Relaxed surfaces of Ag2BPt2 (P4/mbm)

Miller indices refer to the conventional cell with roughly a = 5.7 Å, c = 4.8 Å. A slab's termination, or an adsorbate's site, needn't be the most stable one. Unless it was free, the lattice is the bulk crystal's, which may come from another functional.

A (001) slab (12 Ag, 6 B and 12 Pt atoms), relaxed in r2SCAN with the first 10 atoms held:
30
Lattice="5.5907 0 0 0 5.5907 0 0 0 26.6505" pbc="T T F"
Ag 1.837 0.958 12.1
Ag 4.632 1.837 12.1
Ag 0.958 3.754 12.1
Ag 3.754 4.632 12.1
B 0 0 14.55
Pt 3.72 0.925 14.55
Pt 0.925 1.87 14.55
B 2.795 2.795 14.55
Pt 4.666 3.72 14.55
Pt 1.87 4.666 14.55
Ag 1.818 0.977 7.167
Ag 4.614 1.818 7.167
Ag 0.977 3.772 7.167
Ag 3.772 4.614 7.167
B 0 0 9.664
Pt 3.72 0.925 9.654
Pt 0.925 1.871 9.654
B 2.795 2.795 9.664
Pt 4.666 3.72 9.654
Pt 1.871 4.666 9.654
Ag 1.84 0.955 16.997
Ag 4.635 1.84 16.997
Ag 0.955 3.751 16.997
Ag 3.751 4.635 16.997
Pt 3.726 0.931 19.388
Pt 0.931 1.864 19.388
Pt 4.66 3.726 19.388
Pt 1.864 4.66 19.388
B 0 0 19.496
B 2.795 2.795 19.496

A (211) slab (40 Ag, 20 B and 40 Pt atoms), relaxed in r2SCAN with the first 30 atoms held:
100
Lattice="9.3018 0 0 -1.5576 14.7867 0 0 0 25.5355" pbc="T T F"
Ag -0.251 3.946 10.922
Pt 4.44 3.925 10.909
Ag -1.03 11.339 10.922
Pt 3.661 11.318 10.909
B 7.232 1.406 11.654
B 6.454 8.799 11.654
Pt -0.056 6.28 12.399
Ag 4.635 6.259 12.386
Pt -0.835 13.673 12.399
Ag 3.856 13.652 12.386
Ag 0.901 1.954 12.736
Ag 0.122 9.347 12.736
Pt 5.552 1.928 12.776
B 3.872 3.166 12.768
Pt 2.192 4.403 12.76
Ag 6.843 4.378 12.799
Pt 4.773 9.322 12.776
B 3.093 10.559 12.768
Pt 1.413 11.796 12.76
Ag 6.064 11.771 12.799
Ag 3.11 0.072 13.15
Pt 7.8 0.051 13.136
Pt 7.022 7.445 13.136
Ag 2.331 7.466 13.15
B 0.512 4.926 13.881
B -0.267 12.319 13.881
Pt 3.304 2.406 14.626
Ag 7.995 2.385 14.613
Pt 2.525 9.8 14.626
Ag 7.216 9.779 14.613
B 1.623 2.254 7.851
Ag 1.657 4.58 8.003
Ag 0.787 12.074 8.039
Ag 3.974 2.541 8.153
Ag 8.358 5.909 8.216
Pt 3.551 6.757 8.191
Ag 7.608 13.306 8.237
Pt 2.798 14.118 8.174
Ag 3.58 9.712 8.279
Ag 6.908 0.374 8.448
B 7.406 3.752 8.434
Pt 5.703 4.867 8.416
Pt 8.233 10.02 8.447
Pt 4.93 12.272 8.382
Pt 9.029 2.52 8.481
Ag 6.11 7.791 8.484
B 6.613 11.1 8.472
Pt 1.989 0.458 8.665
Pt 1.093 7.775 8.742
B 3.883 5.286 9.438
B 3.142 12.686 9.445
Pt 6.665 2.699 10.095
Pt 5.846 10.097 10.148
Ag 1.309 10.151 10.066
Ag 2.087 2.68 10.341
Ag 4.419 0.903 10.455
Pt 8.929 0.881 10.519
B 0.51 7.015 10.481
Pt 8.173 8.324 10.5
B -0.275 14.42 10.478
Pt 2.149 5.747 10.558
Ag 6.829 5.948 10.621
Ag 3.51 8.247 10.564
Pt 1.383 13.194 10.559
Ag 6.034 13.303 10.614
Ag 0.931 0.422 14.922
Ag 0.137 7.777 14.915
Pt 5.582 0.53 14.977
Pt 8.094 5.401 15.036
Ag 3.455 5.478 14.972
Pt 4.816 7.978 14.977
Pt 7.338 12.844 15.017
B 6.455 6.71 15.054
Ag 2.547 12.821 15.08
B 5.683 14.091 15.058
Ag 4.878 11.045 15.194
Pt 1.12 3.627 15.387
Pt 0.3 11.026 15.44
Ag 5.656 3.574 15.469
B 3.823 1.038 16.091
B 3.083 8.439 16.098
Pt 5.872 5.95 16.794
Pt 4.976 13.267 16.87
B 0.353 2.625 17.063
Pt 8.034 3.705 17.088
Ag 0.855 5.933 17.052
Pt 1.262 8.857 17.119
B -0.44 9.973 17.102
Pt 7.238 11.205 17.055
Ag 0.057 13.351 17.088
Pt 2.035 1.453 17.153
Ag 8.659 0.419 17.298
Ag 3.385 4.013 17.257
Pt 3.414 6.968 17.344
Ag 7.91 7.815 17.319
Ag 2.992 11.184 17.382
Pt 2.609 14.393 17.362
Ag 6.178 1.651 17.497
Ag 5.309 9.145 17.532
B 5.343 11.47 17.685

A (112) slab (20 Ag, 10 B and 20 Pt atoms), relaxed in r2SCAN:
50
Lattice="7.9065 0 0 0 9.3018 0 0 0 24.8128" pbc="T T F"
Pt 2.863 7.142 7.54
Ag 1.851 1.909 7.762
B 1.215 6.274 7.968
Ag 6.755 1.112 8.207
Pt 7.316 5.559 8.43
Ag 3.961 0.193 8.496
Pt 4.678 5.55 8.466
Ag 1.072 8.803 8.827
Pt 1.939 4.479 8.881
B 7.862 3.788 9.245
B 3.952 3.863 9.215
Ag 6.119 7.933 9.3
Pt 5.912 3.304 9.68
Ag 3.294 7.111 10.247
Pt 0.629 2.123 10.274
Pt 3.273 2.228 10.311
Ag 0.619 6.639 10.601
Pt 5.861 1.016 10.949
Ag 5.81 5.771 11.081
B 3.894 0.493 11.322
B 7.843 0.474 11.318
Ag 2.203 4.634 11.688
Pt 1.928 9.239 11.679
Ag 4.728 3.483 12.406
Ag 7.455 3.483 12.406
Pt 4.56 8.134 12.406
Pt 7.167 8.134 12.406
Ag 2.203 2.331 13.125
Pt 1.928 7.028 13.133
B 3.894 6.472 13.491
B 7.843 6.492 13.495
Ag 5.81 1.195 13.732
Pt 5.861 5.949 13.864
Ag 0.619 0.326 14.211
Pt 3.273 4.738 14.501
Pt 0.629 4.842 14.539
Ag 3.294 9.156 14.566
Pt 5.912 3.661 15.133
Ag 6.119 8.334 15.513
B 3.952 3.103 15.597
B 7.862 3.177 15.568
Pt 1.939 2.486 15.932
Ag 1.072 7.464 15.986
Pt 4.678 1.415 16.347
Ag 3.961 6.772 16.317
Pt 7.316 1.406 16.383
Ag 6.755 5.853 16.606
B 1.215 0.691 16.844
Ag 1.851 5.056 17.051
Pt 2.863 9.125 17.273

A (100) slab (24 Ag, 12 B and 24 Pt atoms), relaxed in r2SCAN with the first 26 atoms held:
60
Lattice="4.9002 0 0 0 11.1814 0 0 0 30.2471" pbc="T T F"
Ag 0 4.632 11.832
Ag 0 10.223 11.832
Pt 2.45 0.925 11.866
Pt 2.45 6.516 11.866
B 2.45 2.795 12.791
B 2.45 8.386 12.791
Ag 0 0.958 13.749
Pt 2.45 4.666 13.716
Ag 0 6.549 13.749
Pt 2.45 10.256 13.716
Ag 0 3.754 14.628
Ag 0 9.344 14.628
Pt 2.45 1.87 14.661
Pt 2.45 7.461 14.661
B 2.45 0 15.586
B 2.45 5.591 15.586
Ag 0 1.837 16.544
Pt 2.45 3.72 16.511
Ag 0 7.428 16.544
Pt 2.45 9.311 16.511
Ag 0 4.632 17.423
Ag 0 10.223 17.423
Pt 2.45 0.925 17.456
Pt 2.45 6.516 17.456
B 2.45 2.795 18.381
B 2.45 8.386 18.381
Ag 0.646 3.525 7.748
Ag 4.252 9.115 7.745
Ag 4.611 0.783 7.884
B 3.484 2.79 7.911
Ag 0.288 6.373 7.882
B 1.414 8.38 7.908
Pt 3.074 4.719 8.26
Pt 1.824 10.308 8.261
Pt 2.308 1.773 9.113
Pt 2.59 7.365 9.112
B 2.491 5.507 10.037
B 2.408 11.097 10.037
Ag 4.847 1.95 10.682
Ag 0.052 7.541 10.682
Pt 2.396 3.664 10.947
Pt 2.504 9.255 10.947
Pt 2.444 4.669 19.29
Pt 2.441 10.259 19.29
Ag 4.891 0.77 19.535
Ag 4.892 6.361 19.535
Pt 2.441 1.873 20.205
Pt 2.441 7.464 20.205
Ag 4.891 3.548 20.269
Ag 4.89 9.139 20.269
B 2.434 5.503 21.19
B 2.431 11.093 21.19
Pt 2.425 3.702 22.115
Pt 2.423 9.293 22.115
Ag 4.874 5.122 22.739
Ag 4.874 10.713 22.739
Pt 2.423 0.99 22.835
Ag 4.874 2.325 22.783
Pt 2.423 6.58 22.835
Ag 4.873 7.916 22.783

A (211) slab (20 Ag, 10 B and 20 Pt atoms), relaxed in r2SCAN with the first 18 atoms held:
50
Lattice="7.4342 0 0 0.9745 9.2507 0 0 0 24.8037" pbc="T T F"
B 6.794 7.34 10.922
Pt 1.183 0.602 11.667
Ag 1.695 5.265 11.654
Ag 5.586 1.101 12.004
Pt 3.285 2.641 12.028
B 4.692 4.182 12.036
Pt 6.098 5.724 12.044
Ag 3.797 7.264 12.068
Ag 7.688 3.1 12.418
Pt 8.2 7.763 12.404
B 2.589 1.025 13.15
Pt 5.387 3.538 13.895
Ag 5.9 8.201 13.881
Ag 2.356 4.037 14.231
Ag 7.027 0.949 14.295
Pt 7.489 5.577 14.255
B 1.462 7.118 14.263
Pt 2.868 8.66 14.271
Ag 2.843 1.98 7.308
Ag 2.377 8.873 7.443
Pt 1.076 4.258 7.479
Ag 5.592 4.632 7.537
Pt 3.161 6.171 7.667
Ag 7.725 6.894 7.744
B 4.495 7.726 7.73
Pt 5.755 9.214 7.716
Pt 7.258 1.896 8.008
B 2.569 4.438 8.735
Ag 4.885 2.377 9.251
Pt 5.423 6.889 9.425
B 0.491 1.255 9.766
Pt 1.929 2.757 9.845
Ag 6.999 4.328 9.843
Pt 7.439 9.002 9.767
Ag 2.234 7.417 9.884
Ag 3.455 0.197 10.174
Pt 4.015 4.829 10.187
Ag 4.437 6.018 14.48
Pt 3.908 1.489 14.728
B 6.797 3.896 15.373
Pt 2.181 6.364 16.1
Pt 4.479 8.369 16.318
B 4.856 0.645 16.395
Ag 1.549 1.426 16.377
Pt 6.16 2.206 16.477
Pt 0.844 4.105 16.617
Ag 3.961 4.105 16.613
Ag 7.83 8.599 16.606
Ag 6.273 6.162 16.812
B 3.99 6.515 16.947

A (311) slab (28 Ag, 14 B and 28 Pt atoms), relaxed in r2SCAN with the first 26 atoms held:
70
Lattice="7.4342 0 0 -2.2554 12.3884 0 0 0 25.7719" pbc="T T F"
Pt 6.515 0.509 10.795
Pt 2.157 10.827 10.807
Ag -0.874 11.378 11.049
Ag 3.484 1.031 11.096
Ag 1.695 6.312 11.619
Ag 3.797 8.352 11.666
Pt 6.098 6.833 11.92
Pt 0.766 8.904 11.908
B 4.692 5.315 12.189
B 3.564 11.51 12.189
Pt 1.183 1.727 12.47
Pt 3.285 3.798 12.458
Ag 5.586 2.278 12.712
Ag 0.254 4.319 12.759
Ag -1.535 9.6 13.282
Ag 0.567 11.641 13.329
Pt 2.868 10.121 13.583
Pt 4.97 12.192 13.571
B 2.589 2.41 13.852
B 1.462 8.604 13.852
Pt 5.387 5.016 14.133
Pt 0.055 7.086 14.121
Ag 2.356 5.567 14.375
Ag 4.458 7.608 14.422
Ag 4.925 0.5 14.945
Ag -0.407 2.541 14.992
Ag 5.533 4.268 7.367
Pt 1.052 4.431 7.636
B 5.398 1.993 7.663
Pt 3.204 6.227 7.672
Ag 3.112 2.491 7.811
Ag 0.302 7.113 7.871
Ag 1.61 0.117 8.437
B 5.108 6.196 8.381
Pt -0.236 2.3 8.535
Pt 4.88 0.392 8.738
B 1.273 11.279 8.943
B 2.387 4.955 8.971
Ag 4.592 10.667 9.005
Pt -0.029 9.72 9.124
Pt 5.303 7.983 9.179
Ag 2.472 8.481 9.167
Ag -0.529 5.155 9.826
Ag 4.937 3.082 10.066
Pt 1.871 3.483 10.312
Pt 3.998 5.669 10.26
B 0.501 1.962 10.465
B -0.635 8.265 10.542
Pt 3.972 3.127 15.244
Pt 1.921 1.032 15.268
B -0.613 5.691 15.548
B -1.795 11.947 15.546
Pt 4.218 10.449 15.739
Pt 2.128 8.279 15.77
Ag -0.823 8.923 15.979
Ag 1.269 10.876 16.333
Ag 3.653 5.447 16.819
Ag 1.571 3.458 16.893
Pt 6.179 4.237 16.932
Pt 0.813 6.193 16.863
B 4.857 2.652 17.094
B 3.644 9.014 17.112
Pt 3.579 1.181 17.334
Pt -1.118 11.747 17.39
Ag 6.936 1.629 17.67
Ag 5.792 6.809 18.076
Ag 3.315 11.684 18.104
Pt 3.009 7.598 18.302
Ag 0.495 8.702 18.332
Pt 5.158 9.5 18.323

A (102) slab (40 Ag, 20 B and 40 Pt atoms), relaxed in r2SCAN with the first 38 atoms held:
100
Lattice="5.5907 0 0 0 24.4161 0 0 0 25.6203" pbc="T T F"
Pt 1.87 2.103 10.937
Pt 1.87 14.311 10.937
Ag 3.754 8.177 10.951
Ag 3.754 20.385 10.951
Pt 4.666 1.237 11.317
Ag 0.958 7.372 11.303
Pt 4.666 13.445 11.317
Ag 0.958 19.58 11.303
B 2.795 0.39 11.688
B 2.795 12.598 11.688
Ag 4.632 5.616 12.073
Pt 0.925 11.751 12.059
Ag 4.632 17.824 12.073
Pt 0.925 23.959 12.059
Ag 1.837 4.812 12.425
Pt 3.72 10.885 12.439
Ag 1.837 17.02 12.425
Pt 3.72 23.093 12.439
B 0 10.038 12.81
B 0 22.246 12.81
Ag 3.754 3.056 13.195
Pt 1.87 9.19 13.181
Ag 3.754 15.264 13.195
Pt 1.87 21.399 13.181
Ag 0.958 2.251 13.547
Ag 0.958 14.459 13.547
Pt 4.666 8.325 13.561
Pt 4.666 20.533 13.561
B 2.795 7.477 13.932
B 2.795 19.686 13.932
Ag 4.632 0.496 14.317
Pt 0.925 6.63 14.303
Ag 4.632 12.704 14.317
Pt 0.925 18.838 14.303
Pt 3.72 5.764 14.683
Ag 1.837 11.899 14.67
Pt 3.72 17.973 14.683
Ag 1.837 24.107 14.67
Ag 4.453 23.836 7.213
B 2.621 22.716 7.588
Ag 4.901 15.931 7.694
Pt 0.991 9.689 7.816
Pt 0.781 21.988 7.793
Ag 2.046 15.053 8.049
Ag 2.17 2.796 8.135
Pt 3.678 21.135 8.135
Pt 3.734 8.944 8.192
B 5.552 20.153 8.241
B 5.542 8.079 8.352
Ag 1.658 0.169 8.504
Ag 4.87 1.808 8.501
Ag 4.144 13.321 8.534
Ag 1.34 12.457 8.729
Pt 1.826 19.393 8.711
Pt 1.863 7.22 8.759
Pt 4.674 6.367 9.119
Pt 4.608 18.536 9.06
B 2.798 5.499 9.369
B 2.756 17.682 9.373
Pt 0.934 4.666 9.818
Ag 4.864 10.901 9.772
Pt 0.904 16.876 9.834
Ag 4.821 23.206 9.861
Pt 3.732 3.824 10.201
Ag 2.1 10.159 10.181
Pt 3.723 16.006 10.21
Ag 1.959 22.225 10.245
B 0.001 2.962 10.561
B 5.59 15.16 10.592
B 0.001 17.123 15.028
B 5.59 4.906 15.059
Pt 1.859 4.044 15.42
Ag 3.632 10.058 15.375
Pt 1.868 16.277 15.411
Ag 3.491 22.124 15.439
Pt 4.657 3.201 15.803
Ag 0.77 9.078 15.759
Pt 4.686 15.407 15.787
Ag 0.726 21.383 15.848
B 2.835 14.602 16.247
B 2.793 2.369 16.252
Pt 0.917 1.501 16.501
Pt 0.982 13.748 16.56
Pt 3.728 0.647 16.861
Pt 3.765 12.89 16.909
Ag 4.251 19.826 16.891
Ag 0.721 6.059 17.119
Ag 3.932 7.698 17.116
Ag 1.446 18.963 17.086
B 0.048 24.205 17.268
B 0.039 12.131 17.38
Pt 1.857 23.34 17.428
Ag 3.421 5.071 17.485
Pt 1.913 11.149 17.486
Ag 3.545 17.23 17.571
Pt 4.809 10.295 17.827
Pt 4.6 22.595 17.805
Ag 0.69 16.353 17.926
B 2.97 9.568 18.032
Ag 1.138 8.448 18.407

A (201) slab (20 Ag, 10 B and 20 Pt atoms), relaxed in r2SCAN with the first 18 atoms held:
50
Lattice="5.5907 0 0 0 11.2829 0 0 0 25.7193" pbc="T T F"
Ag 1.837 1.961 10.813
Ag 0.958 7.602 10.813
Pt 0.925 4.541 11.235
Pt 1.87 10.182 11.235
Pt 3.72 4.073 12.056
Pt 4.666 9.714 12.056
Ag 3.754 1.011 12.478
Ag 4.632 6.653 12.478
B 0 3.614 12.86
B 2.795 9.256 12.86
Ag 0.958 0.576 13.241
Ag 1.837 6.217 13.241
Pt 1.87 3.156 13.663
Pt 0.925 8.797 13.663
Pt 4.666 2.688 14.484
Pt 3.72 8.329 14.484
Ag 3.754 5.268 14.906
Ag 4.632 10.909 14.906
Pt 4.414 1.462 7.45
Ag 3.931 4.174 7.423
Pt 3.972 7.104 7.45
Ag 4.455 9.816 7.423
Ag 1.378 3.108 8.094
Ag 1.417 8.749 8.094
B 2.709 0.914 8.162
B 0.086 6.555 8.162
Pt 0.871 0.331 8.752
Pt 1.925 5.972 8.752
Pt 4.67 5.532 9.718
Pt 3.716 11.173 9.718
Ag 4.748 2.626 9.914
Ag 3.638 8.267 9.914
B 2.789 4.995 10.416
B 0.007 10.636 10.416
B 2.802 2.234 15.303
B 5.584 7.875 15.303
Ag 0.843 4.603 15.805
Ag 1.953 10.244 15.805
Pt 0.921 1.697 16.001
Pt 1.875 7.338 16.001
Pt 3.666 1.256 16.967
Pt 4.72 6.898 16.967
B 5.504 0.673 17.558
Ag 4.212 4.121 17.625
B 2.882 6.315 17.558
Ag 4.174 9.762 17.625
Pt 1.619 0.125 18.27
Ag 1.659 3.054 18.297
Pt 1.176 5.766 18.27
Ag 1.136 8.696 18.297

A (221) slab (24 Ag, 12 B and 24 Pt atoms), relaxed in r2SCAN with the first 22 atoms held:
60
Lattice="7.9065 0 0 3.9532 10.5677 0 0 0 25.3986" pbc="T T F"
Ag 3.332 6.87 10.866
Ag 8.528 6.87 10.866
Pt 1.977 4.109 11.163
Ag 1.977 1.354 11.442
B 3.953 3.859 11.783
B 7.906 3.859 11.783
Pt 4.622 9.143 11.783
Pt 7.238 9.143 11.783
Ag 5.93 6.363 12.123
Pt 5.93 3.609 12.403
Ag 4.575 0.847 12.699
Ag 7.285 0.847 12.699
Pt 9.883 8.653 12.996
Ag 9.883 5.899 13.275
Pt 3.285 3.119 13.616
Pt 8.575 3.119 13.616
B 3.953 8.403 13.616
B 7.906 8.403 13.616
Ag 1.977 0.34 13.956
Pt 5.93 8.153 14.236
Ag 4.575 5.392 14.532
Ag 7.285 5.392 14.532
Ag 5.922 2.849 7.809
Pt 5.929 5.768 7.789
Ag 3.476 7.839 8.093
Ag 8.448 7.844 8.115
B 3.901 5.577 8.238
B 7.957 5.581 8.238
Pt 4.593 0.142 8.269
Pt 7.252 0.124 8.267
Pt 1.976 5.28 8.802
Ag 3.296 2.394 8.937
Ag 8.544 2.384 8.93
Pt 5.925 10.314 9.286
Ag 5.941 7.643 9.664
Pt 4.597 4.58 9.947
Pt 7.264 4.58 9.946
B 3.961 9.835 9.906
B 7.892 9.84 9.905
Ag 5.928 1.774 10.303
Pt 9.88 9.443 10.515
Pt 5.933 2.819 14.883
Ag 9.885 10.488 15.095
B 3.945 2.427 15.493
B 7.921 2.422 15.493
Pt 3.31 7.683 15.452
Pt 8.549 7.682 15.453
Ag 1.965 4.62 15.735
Pt 1.981 1.948 16.112
Ag 4.61 9.868 16.461
Ag 7.269 9.878 16.469
Pt 5.931 6.982 16.597
Pt 4.608 1.57 17.132
Pt 7.266 1.553 17.129
B 4.006 6.685 17.16
B 7.856 6.682 17.161
Ag 4.431 4.424 17.306
Ag 7.365 4.418 17.284
Pt 9.884 6.494 17.61
Ag 9.891 9.413 17.59

A (103) slab (28 Ag, 14 B and 28 Pt atoms), relaxed in r2SCAN with the first 26 atoms held:
70
Lattice="5.5907 0 0 0 17.4733 0 0 0 25.1285" pbc="T T F"
B 0 12.794 10.604
Ag 4.632 3.137 10.873
Pt 1.87 11.906 10.864
Ag 1.837 2.294 11.12
Pt 4.666 10.999 11.129
B 2.795 10.111 11.388
Pt 0.925 9.223 11.648
Ag 3.754 0.454 11.657
Pt 3.72 8.316 11.913
Ag 0.958 17.084 11.904
B 0 7.428 12.172
Pt 1.87 6.54 12.432
Ag 4.632 15.244 12.441
Pt 4.666 5.632 12.697
Ag 1.837 14.401 12.687
B 2.795 4.744 12.956
Pt 0.925 3.857 13.216
Ag 3.754 12.561 13.225
Pt 3.72 2.949 13.481
Ag 0.958 11.718 13.471
B 0 2.061 13.74
Pt 1.87 1.173 14
Ag 4.632 9.878 14.009
Pt 4.666 0.266 14.265
Ag 1.837 9.035 14.255
B 2.795 16.851 14.524
Ag 0.721 15.495 7.439
Pt 4.043 6.835 7.599
B 0.135 5.89 7.71
Ag 3.658 14.353 7.653
Pt 1.999 5.176 7.901
Ag 1.101 12.834 7.916
B 2.82 3.263 8.184
Pt 4.675 4.167 8.164
Ag 3.644 11.636 8.439
Pt 0.968 2.455 8.547
Pt 3.766 1.541 8.829
Ag 0.779 10.274 8.844
B 0.028 0.657 8.946
Ag 1.216 7.602 9.088
Ag 3.857 8.978 9.164
Pt 1.885 17.268 9.292
Pt 4.665 16.369 9.558
B 2.812 15.494 9.814
Pt 0.946 14.593 10.115
Ag 3.586 6.049 10.167
Ag 0.869 5.018 10.39
Pt 3.74 13.699 10.389
Ag 3.665 7.154 14.739
Pt 0.944 15.946 14.739
Ag 0.791 6.123 14.962
Pt 3.742 15.052 15.013
B 0.016 14.151 15.314
Pt 1.869 13.276 15.571
Pt 4.681 12.378 15.836
Ag 1.061 3.195 15.965
Ag 4.011 4.57 16.041
B 2.823 11.515 16.183
Ag 3.574 1.898 16.284
Pt 0.97 10.632 16.299
Pt 3.764 9.717 16.582
Ag 0.848 0.536 16.69
B 0.024 8.909 16.945
Pt 1.879 8.006 16.965
Pt 4.794 6.996 17.227
Ag 3.896 16.811 17.213
B 2.931 6.282 17.418
Pt 1.247 5.337 17.53
Ag 0.863 15.292 17.476
Ag 3.516 14.151 17.689

A (210) slab (40 Ag, 20 B and 40 Pt atoms), relaxed in r2SCAN with the first 34 atoms held:
100
Lattice="9.8004 0 0 0 12.5012 0 0 0 26.9725" pbc="T T F"
Pt 2.45 8.742 11.4
Pt 7.35 8.742 11.4
Ag 0 9.965 11.808
Ag 4.9 9.965 11.808
Ag 0 2.929 12.2
Ag 4.9 2.929 12.2
B 2.45 5 12.236
B 7.35 5 12.236
Ag 0 7.072 12.272
Ag 4.9 7.072 12.272
Ag 0 0.036 12.665
Ag 4.9 0.036 12.665
Pt 2.45 1.259 13.073
Pt 7.35 1.259 13.073
Pt 2.45 6.664 13.495
Pt 7.35 6.664 13.495
B 2.45 8.751 13.486
B 7.35 8.751 13.486
Pt 2.45 10.837 13.477
Pt 7.35 10.837 13.477
Pt 2.45 3.741 13.9
Pt 7.35 3.741 13.9
Ag 0 4.965 14.308
Ag 4.9 4.965 14.308
B 2.45 0 14.736
B 7.35 0 14.736
Ag 0 10.43 14.701
Ag 4.9 10.43 14.701
Ag 0 2.072 14.772
Ag 4.9 2.072 14.772
Ag 0 7.536 15.165
Ag 4.9 7.536 15.165
Pt 2.45 8.76 15.573
Pt 7.35 8.76 15.573
Ag 0.156 0.1 7.243
B 2.516 2.641 7.59
Ag 4.964 5.889 7.645
Ag 0.035 9.792 7.722
Ag 4.977 9.854 7.749
Pt 2.468 11.121 8.163
Pt 7.479 11.182 8.203
Pt 2.533 8.371 8.44
Ag 0 2.648 8.48
B 7.207 6.241 8.488
B 2.68 6.357 8.477
Pt 7.315 8.301 8.451
Ag 4.947 2.599 8.582
Pt 2.618 4.338 8.55
Pt 7.269 4.256 8.552
Pt 2.403 1.172 8.847
Pt 7.426 1.321 8.952
Ag 4.942 12.289 9.241
Ag 0.029 7.737 9.574
Ag 4.916 7.851 9.701
B 7.36 9.988 9.743
B 2.458 10.017 9.77
Ag 9.77 12.251 9.87
Ag 0.015 4.893 10.009
Ag 4.936 4.9 10.272
Pt 2.437 6.255 10.573
Pt 7.417 6.266 10.58
B 7.311 1.24 10.939
B 2.469 1.269 10.956
Pt 2.437 3.343 10.97
Pt 7.357 3.335 10.978
Pt 2.528 11.706 11.028
Pt 7.236 11.68 11.027
Pt 2.564 5.822 15.946
Pt 7.273 5.795 15.945
Pt 2.443 1.666 15.995
Pt 7.364 1.658 16.003
B 7.331 3.732 16.017
B 2.49 3.76 16.033
Pt 2.383 11.236 16.393
Pt 7.363 11.247 16.4
Ag 4.864 0.1 16.7
Ag 9.785 0.108 16.964
Ag 0.031 5.251 17.102
B 2.44 7.514 17.23
B 7.343 7.484 17.202
Ag 4.884 9.651 17.271
Ag 9.772 9.765 17.399
Ag 4.859 5.212 17.732
Pt 2.374 3.68 18.02
Pt 7.397 3.828 18.125
Pt 2.531 0.745 18.421
Pt 7.182 0.662 18.422
Ag 4.854 2.402 18.39
Ag 0 2.352 18.493
Pt 7.268 9.13 18.532
Pt 2.485 9.201 18.521
B 7.121 11.145 18.495
B 2.594 11.261 18.485
Pt 2.321 6.32 18.769
Pt 7.332 6.381 18.81
Ag 4.824 7.648 19.223
Ag 9.765 7.709 19.251
Ag 4.836 11.612 19.327
B 7.284 2.36 19.383
Ag 9.644 4.901 19.729

A (112) slab (20 Ag, 10 B and 20 Pt atoms), relaxed in r2SCAN with the first 18 atoms held:
50
Lattice="7.9065 0 0 0 9.3018 0 0 0 24.8128" pbc="T T F"
Pt 5.93 3.304 10.676
Ag 5.93 7.995 10.651
Pt 0.668 2.192 11.365
Pt 3.285 2.192 11.365
Ag 0.621 6.843 11.365
Ag 3.332 6.843 11.365
Pt 5.93 1.08 12.054
Ag 5.93 5.691 12.079
B 0 0.512 12.406
B 3.953 0.512 12.406
Ag 1.977 4.635 12.734
Pt 1.977 9.246 12.758
Ag 4.575 3.483 13.448
Ag 7.285 3.483 13.448
Pt 4.622 8.134 13.448
Pt 7.238 8.134 13.448
Pt 1.977 7.022 14.137
Ag 1.977 2.331 14.162
Ag 3.004 4.285 7.416
Ag 3.35 9.158 7.514
Pt 0.572 8.916 7.6
Pt 5.913 7.838 7.976
B 4.022 7.156 8.244
B 0.026 7.155 8.265
Ag 1.576 2.085 8.385
Ag 4.371 2.09 8.638
Pt 2.067 6.677 8.633
Ag 6.867 1.016 9.249
Pt 4.656 5.533 9.322
Pt 7.25 5.557 9.321
Pt 1.952 4.43 9.992
Ag 1.978 9.177 10.021
B 7.889 3.833 10.26
B 3.957 3.86 10.312
B 3.949 6.465 14.501
B 0.018 6.493 14.552
Ag 5.929 1.148 14.791
Pt 5.955 5.896 14.821
Pt 0.656 4.769 15.492
Pt 3.251 4.792 15.491
Ag 1.04 0.008 15.563
Pt 5.839 3.648 16.179
Ag 3.536 8.235 16.175
Ag 6.33 8.241 16.427
B 7.88 3.171 16.548
B 3.884 3.17 16.568
Pt 1.993 2.488 16.836
Pt 7.334 1.41 17.213
Ag 4.556 1.168 17.299
Ag 4.902 6.04 17.396
